Relaxed structures: Fm-3m GeTe(111) on R-3 Zn2SiO4(21-31)

8 cells of GeTe(111) on 1 of Zn2SiO4(21-31), with [01-1] along [1-10-1]; the film is strained by +4.3% and −0.6% in the plane and −1.4% along its normal. The learned potential PET-MAD placed the film on the substrate, for up to three pairs of terminations. DFT then relaxed up to 6 Å on each side of the interface, with the rest of the substrate held and the rest of the film rigid, and the same atoms of each slab alone.

The interface (56 Ge, 120 O, 30 Si, 56 Te and 60 Zn atoms), relaxed in r2SCAN+rVV10:
322
Lattice="8.6096 0 0 0.6978 14.738 0 0 0 57.6" pbc="T T F"
O 7.817 0.298 6.933
O 7.141 8.375 6.851
O 1.213 3.754 7.133
Zn 0.173 2.161 7.186
O 4.536 7.956 7.218
O 1.685 13.054 7.257
Zn 6.033 0.001 7.362
Zn 7.267 10.04 7.42
O 5.34 13.546 7.397
Zn 2.918 7.164 7.548
O 7.08 3.221 7.666
O 1.406 8.215 7.682
Si 5.985 7.808 7.837
Zn 7.737 5.022 7.864
Si 0.967 14.278 7.978
Zn 2.54 11.674 8.059
O 6.977 11.639 8.185
O 1.166 0.851 8.343
O 3.179 5.382 8.274
O 6.326 6.253 8.253
Si 1.848 4.433 8.463
O 4.32 11.287 8.539
Si 5.53 12.406 8.493
O 5.834 1.226 8.878
O 1.19 10.537 8.928
O 0.617 5.411 8.954
Si 6.517 2.674 9.103
Si 1.399 8.905 9.118
O 6.031 8.813 9.211
Zn 4.874 5.455 9.293
O 8.85 13.689 9.371
Zn 8.43 11.81 9.53
O 2.215 3.345 9.624
O 5.386 3.646 9.758
Zn 4.411 9.733 9.782
Zn 0.981 1.905 9.949
O 2.852 8.619 9.853
O 5.676 13.022 10.006
O 7.785 2.653 10.141
O 8.885 8.294 10.136
Zn 5.361 0.136 10.394
Zn 8.832 6.402 10.545
Zn 3.809 2.963 10.654
Zn 7.222 9.054 10.75
O 4.868 6.451 11
O 3.837 1.081 11.13
O 7.708 10.918 11.095
Zn 3.158 7.333 11.266
Zn 9.055 14.152 11.293
O 1.235 0.616 11.352
O 7.311 5.6 11.446
O 1.815 5.985 11.581
O 6.723 0.327 11.748
O 4.378 10.481 11.663
Zn 5.048 12.319 11.702
Zn 7.657 3.726 11.765
Si 2.686 0.438 12.065
Si 6.092 6.483 12.086
O 3.446 3.97 12.27
O 6.654 7.997 12.292
O 3.657 13.584 12.34
O 9.205 12.607 12.527
Si 2.067 4.767 12.621
Si 7.938 11.569 12.58
O 0.8 3.728 12.674
O 6.348 2.752 12.861
O 3.352 8.339 12.909
O 6.559 12.365 12.931
Si 6.622 1.16 13.136
Si 3.913 9.853 13.114
Zn 2.351 12.616 13.431
O 2.548 1.247 13.474
Zn 4.952 3.995 13.498
O 5.649 5.825 13.52
O 8.212 10.373 13.65
O 2.724 10.751 13.792
O 8.049 0.97 13.916
Zn 0.921 2.216 13.911
Zn 6.873 8.998 13.952
O 5.447 0.521 14.065
O 2.291 5.443 14.095
O 5.16 9.877 14.166
Zn 2.771 7.289 14.438
Zn 6.183 13.375 14.541
Zn 1.185 10.063 14.749
Zn 3.899 1.411 14.852
O 2.209 13.561 15.124
O 4.38 3.257 15.195
O 1.223 8.179 15.225
Zn 9.105 14.44 15.338
Zn 5.749 6.484 15.379
O 7.231 7.731 15.374
O 4.644 12.688 15.498
O 7.766 13.065 15.64
O 1.022 2.876 15.77
Zn 1.718 4.705 15.791
O 4.122 7.454 15.816
Zn 5.017 10.822 15.859
Si 8.658 7.54 16.154
Si 3.455 13.586 16.176
O 3.319 0.361 16.381
O 0.322 5.948 16.429
O 0.809 11.073 16.359
O 5.87 4.972 16.616
Si 4.603 3.934 16.669
Si 8.039 11.869 16.71
O 6.773 10.831 16.763
O 8.626 0.704 16.998
O 3.224 4.73 17.02
O 3.711 9.855 16.95
Si 0.578 2.217 17.204
Si 3.984 8.263 17.225
Zn 7.626 4.981 17.52
O 8.52 8.349 17.563
Zn 2.315 11.098 17.588
O 3.011 12.927 17.609
O 4.877 2.738 17.739
O 7.998 3.115 17.881
Zn 3.538 1.363 18.041
O 5.411 8.072 18.005
Zn 6.893 9.319 18
O 2.81 7.624 18.154
O 8.263 12.546 18.184
O 1.824 2.242 18.255
Zn 8.743 14.392 18.527
Zn 2.848 5.74 18.63
Zn 6.459 2.428 18.838
Zn 1.262 8.514 18.941
O 7.483 5.926 19.213
O 6.497 0.544 19.315
O 1.742 10.36 19.284
Zn 5.77 6.805 19.427
O 3.896 0.096 19.463
Zn 3.112 13.587 19.468
O 1.309 5.053 19.587
O 4.431 5.43 19.729
Zn 1.682 3.187 19.948
O 6.994 9.979 19.859
Zn 7.691 11.808 19.881
O 1.485 14.556 19.905
Si 6.021 14.643 20.243
Si 8.729 5.95 20.265
O 6.083 3.438 20.448
O 0.681 7.464 20.47
O 6.295 13.051 20.518
O 3.233 12.075 20.706
Si 4.704 4.234 20.799
Si 1.966 11.036 20.758
O 3.438 3.196 20.852
O 0.376 2.219 21.04
O 5.989 7.807 21.087
O 0.587 11.833 21.109
Si 0.632 0.624 21.315
Si 6.545 9.322 21.292
O 5.208 0.724 21.648
Zn 4.995 12.062 21.573
Zn 7.579 3.45 21.681
O 8.284 5.278 21.694
O 2.252 9.832 21.816
Zn 3.558 1.662 22.046
O 5.346 10.212 21.953
O 2.06 0.443 22.092
Zn 0.883 8.5 22.119
O 4.956 4.885 22.284
O 8.767 14.729 22.26
O 7.784 9.37 22.352
Zn 5.364 6.746 22.567
Zn 8.777 12.828 22.726
Zn 3.825 9.55 22.945
Zn 6.508 0.868 23.078
O 4.884 13.103 23.19
O 6.995 2.741 23.417
O 3.838 7.646 23.38
Zn 3.086 13.803 23.409
Zn 8.353 5.964 23.549
O 1.237 7.181 23.498
O 1.802 12.402 23.691
O 7.264 12.184 23.773
O 3.762 2.32 23.888
O 6.719 6.917 23.926
Zn 4.504 4.136 24.024
Zn 7.649 10.307 24.063
Si 2.662 6.927 24.223
Si 6.026 13.095 24.35
O 2.955 5.334 24.41
O 3.456 10.483 24.58
O 6.641 14.59 24.644
O 8.574 4.428 24.78
Si 7.307 3.402 24.873
O 0.821 10.226 24.903
Si 2.066 11.31 24.887
O 6.228 9.354 25.037
O 2.791 0.007 25.069
Si 3.252 1.553 25.246
O 5.991 4.259 25.334
Si 6.614 7.781 25.302
Zn 1.747 4.3 25.529
O 1.803 2.321 25.627
O 2.514 7.631 25.724
O 5.377 12.488 25.728
O 7.58 2.167 25.937
Zn 4.895 10.553 25.923
O 8.004 7.622 26.068
O 5.333 7.086 26.163
Zn 0.857 8.782 26.252
O 2.288 12.054 26.292
Zn 5.987 0.808 26.393
O 4.329 1.708 26.41
Zn 3.67 13.344 26.463
Ge 0.546 1.346 26.664
Ge 3.932 8.213 26.817
Zn 5.952 5.315 26.991
Ge 7.76 11.816 27.311
Ge 2.781 4.5 27.761
Te 1.03 10.269 28.587
Te 7.617 14.305 28.568
Te 5.579 10.75 28.675
Te 5.021 3.449 28.767
Te 0.735 3.233 28.918
Te 3.512 14.296 28.887
Te 7.229 6.748 28.953
Te 2.963 6.829 28.999
Ge 5.63 13.114 30.236
Ge 7.582 9.384 30.252
Ge 1.506 13.035 30.349
Ge 5.23 5.656 30.544
Ge 2.752 2.04 30.578
Ge 0.565 5.651 30.608
Ge 7.095 1.868 30.753
Ge 3.174 9.306 30.836
Te 0.665 0.66 32.115
Te 5.022 0.767 32.23
Te 1.009 8.114 32.241
Te 3.292 11.786 32.176
Te 2.924 4.355 32.328
Te 7.256 4.353 32.272
Te 5.239 8.145 32.31
Te 7.647 11.744 32.304
Ge 0.807 3.182 33.931
Ge 5.111 3.182 33.931
Ge 3.134 6.867 33.931
Ge 7.438 6.867 33.931
Ge 1.156 10.551 33.931
Ge 5.46 10.551 33.931
Ge 3.482 14.236 33.931
Ge 7.787 14.236 33.931
Te 2.901 1.954 35.623
Te 7.206 1.954 35.623
Te 0.923 5.638 35.623
Te 5.228 5.638 35.623
Te 3.25 9.323 35.623
Te 7.555 9.323 35.623
Te 1.272 13.007 35.623
Te 5.577 13.007 35.623
Ge 0.69 0.726 37.315
Ge 4.995 0.726 37.315
Ge 3.017 4.41 37.315
Ge 7.322 4.41 37.315
Ge 1.039 8.095 37.315
Ge 5.344 8.095 37.315
Ge 3.366 11.779 37.315
Ge 7.671 11.779 37.315
Te 0.807 3.182 39.006
Te 5.111 3.182 39.006
Te 3.134 6.867 39.006
Te 7.438 6.867 39.006
Te 1.156 10.551 39.006
Te 5.46 10.551 39.006
Te 3.482 14.236 39.006
Te 7.787 14.236 39.006
Ge 2.901 1.954 40.698
Ge 7.206 1.954 40.698
Ge 0.923 5.638 40.698
Ge 5.228 5.638 40.698
Ge 3.25 9.323 40.698
Ge 7.555 9.323 40.698
Ge 1.272 13.007 40.698
Ge 5.577 13.007 40.698
Te 0.69 0.726 42.389
Te 4.995 0.726 42.389
Te 3.017 4.41 42.389
Te 7.322 4.41 42.389
Te 1.039 8.095 42.389
Te 5.344 8.095 42.389
Te 3.366 11.779 42.389
Te 7.671 11.779 42.389
Ge 0.807 3.182 44.081
Ge 5.111 3.182 44.081
Ge 3.134 6.867 44.081
Ge 7.438 6.867 44.081
Ge 1.156 10.551 44.081
Ge 5.46 10.551 44.081
Ge 3.482 14.236 44.081
Ge 7.787 14.236 44.081
Te 7.335 1.977 45.743
Te 1.052 5.661 45.743
Te 3.379 9.346 45.743
Te 5.706 13.03 45.743
Te 3.021 1.987 45.802
Te 5.348 5.671 45.802
Te 7.675 9.356 45.802
Te 1.392 13.04 45.802
Ge 0.586 0.658 47.293
Ge 2.913 4.342 47.293
Ge 5.24 8.027 47.293
Ge 7.566 11.711 47.293
Ge 5.071 0.822 47.789
Ge 7.398 4.506 47.789
Ge 1.115 8.191 47.789
Ge 3.442 11.876 47.789
Te 1.03 3.272 49.317
Te 5.366 3.252 49.32
Te 7.693 6.937 49.32
Te 3.357 6.957 49.317
Te 1.41 10.621 49.32
Te 5.684 10.642 49.317
Te 3.737 14.306 49.32
Te 8.011 14.326 49.317
Ge 7.395 2.029 50.651
Ge 1.112 5.714 50.651
Ge 3.439 9.398 50.651
Ge 5.766 13.083 50.651

The strained slab of Fm-3m GeTe(111) alone (56 Ge and 56 Te atoms), relaxed in r2SCAN+rVV10:
112
Lattice="8.6096 0 0 0.6978 14.738 0 0 0 38.4" pbc="T T F"
Ge 0.504 0.674 7.683
Ge 2.831 4.359 7.683
Ge 5.159 8.043 7.683
Ge 7.485 11.727 7.683
Te 0.574 3.139 8.976
Te 4.851 3.145 8.968
Te 2.902 6.824 8.977
Te 7.18 6.828 8.967
Te 0.896 10.512 8.968
Te 5.229 10.508 8.977
Te 3.222 14.197 8.968
Te 7.555 14.192 8.977
Ge 2.794 1.873 10.494
Ge 5.122 5.559 10.494
Ge 7.448 9.242 10.494
Ge 1.165 12.926 10.494
Ge 7.253 2.028 10.957
Ge 0.97 5.712 10.957
Ge 3.297 9.397 10.957
Ge 5.624 13.081 10.957
Te 4.861 0.724 12.43
Te 7.188 4.408 12.43
Te 0.905 8.093 12.43
Te 3.232 11.777 12.43
Te 0.551 0.725 12.462
Te 2.879 4.41 12.462
Te 5.205 8.094 12.463
Te 7.532 11.778 12.463
Ge 0.773 3.206 14.125
Ge 5.077 3.206 14.125
Ge 3.1 6.891 14.125
Ge 7.404 6.891 14.125
Ge 1.122 10.575 14.125
Ge 5.426 10.575 14.125
Ge 3.449 14.26 14.125
Ge 7.753 14.26 14.125
Te 2.867 1.978 15.817
Te 7.172 1.978 15.817
Te 0.889 5.663 15.817
Te 5.194 5.663 15.817
Te 3.216 9.347 15.817
Te 7.521 9.347 15.817
Te 1.238 13.032 15.817
Te 5.543 13.032 15.817
Ge 0.656 0.75 17.509
Ge 4.961 0.75 17.509
Ge 2.983 4.434 17.509
Ge 7.288 4.434 17.509
Ge 1.005 8.119 17.509
Ge 5.31 8.119 17.509
Ge 3.332 11.803 17.509
Ge 7.637 11.803 17.509
Te 0.773 3.206 19.2
Te 5.077 3.206 19.2
Te 3.1 6.891 19.2
Te 7.404 6.891 19.2
Te 1.122 10.575 19.2
Te 5.426 10.575 19.2
Te 3.449 14.26 19.2
Te 7.753 14.26 19.2
Ge 2.867 1.978 20.892
Ge 7.172 1.978 20.892
Ge 0.889 5.663 20.892
Ge 5.194 5.663 20.892
Ge 3.216 9.347 20.892
Ge 7.521 9.347 20.892
Ge 1.238 13.032 20.892
Ge 5.543 13.032 20.892
Te 0.656 0.75 22.583
Te 4.961 0.75 22.583
Te 2.983 4.434 22.583
Te 7.288 4.434 22.583
Te 1.005 8.119 22.583
Te 5.31 8.119 22.583
Te 3.332 11.803 22.583
Te 7.637 11.803 22.583
Ge 0.773 3.206 24.275
Ge 5.077 3.206 24.275
Ge 3.1 6.891 24.275
Ge 7.404 6.891 24.275
Ge 1.122 10.575 24.275
Ge 5.426 10.575 24.275
Ge 3.449 14.26 24.275
Ge 7.753 14.26 24.275
Te 7.301 2.001 25.937
Te 1.018 5.686 25.937
Te 3.345 9.37 25.937
Te 5.672 13.055 25.937
Te 2.987 2.011 25.996
Te 5.314 5.696 25.996
Te 7.641 9.38 25.996
Te 1.358 13.065 25.996
Ge 0.552 0.682 27.487
Ge 2.879 4.367 27.487
Ge 5.206 8.051 27.487
Ge 7.533 11.736 27.487
Ge 5.037 0.846 27.983
Ge 7.364 4.531 27.983
Ge 1.081 8.215 27.983
Ge 3.408 11.9 27.983
Te 0.996 3.297 29.511
Te 5.332 3.277 29.514
Te 3.323 6.981 29.511
Te 7.659 6.961 29.514
Te 1.376 10.646 29.514
Te 5.65 10.666 29.511
Te 3.703 14.33 29.514
Te 7.977 14.35 29.511
Ge 7.361 2.053 30.845
Ge 1.078 5.738 30.845
Ge 3.405 9.422 30.845
Ge 5.732 13.107 30.845
